Relaxed surfaces of MnGeO4 (Cmmm)

Miller indices refer to the conventional cell with roughly a = 6.2 Å, b = 6.2 Å, c = 2.9 Å. A slab's termination, or an adsorbate's site, needn't be the most stable one. Unless it was free, the lattice is the bulk crystal's, which may come from another functional.

A (010) slab (4 Ge, 4 Mn and 16 O atoms), relaxed in r2SCAN+U:
24
Lattice="2.8751 0 0 0 6.2164 0 0 0 26.0804" pbc="T T F"
O 1.438 0 7.107
Mn 0 0 8.216
O 0 1.949 8.189
O 0 4.267 8.189
Ge 1.438 3.108 8.5
O 1.438 0 9.538
O 1.438 3.108 10.295
Ge 1.438 0 11.37
O 0 1.212 11.479
Mn 0 3.108 11.548
O 0 5.005 11.479
O 1.438 3.108 12.731
O 1.438 0 13.348
Mn 0 0 14.532
O 0 1.896 14.6
O 0 4.32 14.6
Ge 1.438 3.108 14.71
O 1.438 0 15.785
O 1.438 3.108 16.542
Ge 1.438 0 17.58
O 0 1.159 17.891
Mn 0 3.108 17.864
O 0 5.058 17.891
O 1.438 3.108 18.972

A (100) slab (4 Ge, 4 Mn and 16 O atoms), relaxed in r2SCAN+U:
24
Lattice="2.8751 0 0 0 6.2447 0 0 0 26.0116" pbc="T T F"
O 0 0 7.094
Ge 1.438 0 8.178
O 1.438 1.947 8.223
O 1.438 4.298 8.223
Mn 0 3.122 8.449
O 0 0 9.514
O 0 3.122 10.25
Mn 0 0 11.356
O 1.438 1.227 11.415
O 1.438 5.018 11.415
Ge 1.438 3.122 11.513
O 0 3.122 12.663
O 0 0 13.348
Ge 1.438 0 14.498
O 1.438 1.895 14.596
O 1.438 4.349 14.596
Mn 0 3.122 14.656
O 0 0 15.761
O 0 3.122 16.497
Mn 0 0 17.563
O 1.438 1.175 17.788
Ge 1.438 3.122 17.834
O 1.438 5.069 17.788
O 0 3.122 18.917

A (110) slab (6 Ge, 6 Mn and 24 O atoms), relaxed in r2SCAN+U with the first 16 atoms held:
36
Lattice="2.8751 0 0 0 8.8114 0 0 0 27.0054" pbc="T T F"
O 1.438 3.523 11.054
O 1.438 7.929 11.054
O 0 1.324 11.546
O 0 5.729 11.546
Ge 1.438 2.173 12.399
Ge 1.438 6.579 12.399
O 0 3.022 13.252
O 0 7.428 13.252
O 1.438 0.822 13.743
O 1.438 5.228 13.743
Mn 0 4.366 14.601
Mn 0 8.771 14.601
O 1.438 3.503 15.46
O 1.438 7.909 15.46
O 0 1.304 15.951
O 0 5.709 15.951
O 0 1.586 7.015
O 0 5.992 7.015
Ge 1.438 2.086 8.001
Ge 1.438 6.492 8.001
O 0 3.152 8.774
O 0 7.557 8.774
O 1.438 0.863 9.35
O 1.438 5.269 9.35
Mn 0 4.375 10.194
Mn 0 8.78 10.194
Ge 1.438 2.138 16.806
Ge 1.438 6.544 16.806
O 0 3.072 17.608
O 0 7.478 17.608
O 1.438 0.946 18.218
O 1.438 5.352 18.218
Mn 0 4.301 18.958
Mn 0 8.707 18.958
O 1.438 3.656 19.872
O 1.438 8.062 19.872

A (130) slab (12 Ge, 12 Mn and 48 O atoms), relaxed in r2SCAN+U:
72
Lattice="2.8751 0 0 0 19.667 0 0 0 30.4043" pbc="T T F"
O 1.438 17.953 7.028
Mn 0 17.843 8.142
O 0 19.656 8.638
O 1.438 4.358 9.071
O 1.438 17.36 9.311
Ge 1.438 0.983 9.401
O 0 2.153 9.44
Mn 0 4.008 10.125
O 0 5.842 10.731
O 0 15.59 10.792
O 1.438 0.366 11.058
O 1.438 10.221 11.097
Ge 1.438 16.644 11.055
O 1.438 3.559 11.359
Ge 1.438 6.836 11.411
O 0 8.03 11.477
O 0 17.88 11.576
Mn 0 9.857 12.144
Mn 0 19.582 12.255
O 0 11.718 12.746
O 0 1.792 12.815
O 1.438 16.131 13.019
Ge 1.438 2.95 13.104
O 1.438 6.26 13.103
O 1.438 9.426 13.391
Ge 1.438 12.71 13.396
O 1.438 19.232 13.391
O 0 13.928 13.454
O 0 4.084 13.593
Mn 0 15.76 14.11
Mn 0 5.836 14.289
O 0 17.495 14.814
O 0 7.661 14.85
O 1.438 2.342 14.994
Ge 1.438 8.832 15.136
O 1.438 12.2 15.111
O 1.438 15.264 15.29
Ge 1.438 18.632 15.264
O 1.438 5.456 15.406
O 0 0.137 15.551
O 0 9.97 15.586
Mn 0 1.961 16.111
Mn 0 11.704 16.291
O 0 3.715 16.807
O 0 13.536 16.947
O 1.438 8.235 17.01
Ge 1.438 14.754 17.005
O 1.438 18.038 17.009
O 1.438 1.538 17.297
Ge 1.438 4.848 17.296
O 1.438 11.333 17.382
O 0 6.006 17.583
O 0 15.745 17.656
Mn 0 7.883 18.146
Mn 0 17.608 18.257
O 0 9.584 18.829
O 0 19.435 18.922
Ge 1.438 0.962 18.988
O 1.438 4.24 19.041
O 1.438 7.43 19.342
Ge 1.438 10.82 19.348
O 1.438 17.245 19.304
O 0 11.875 19.609
O 0 1.956 19.669
Mn 0 3.79 20.275
O 0 5.644 20.962
Ge 1.438 6.815 21
O 1.438 10.108 21.093
O 1.438 3.44 21.329
O 0 7.811 21.759
Mn 0 9.621 22.261
O 1.438 9.509 23.375
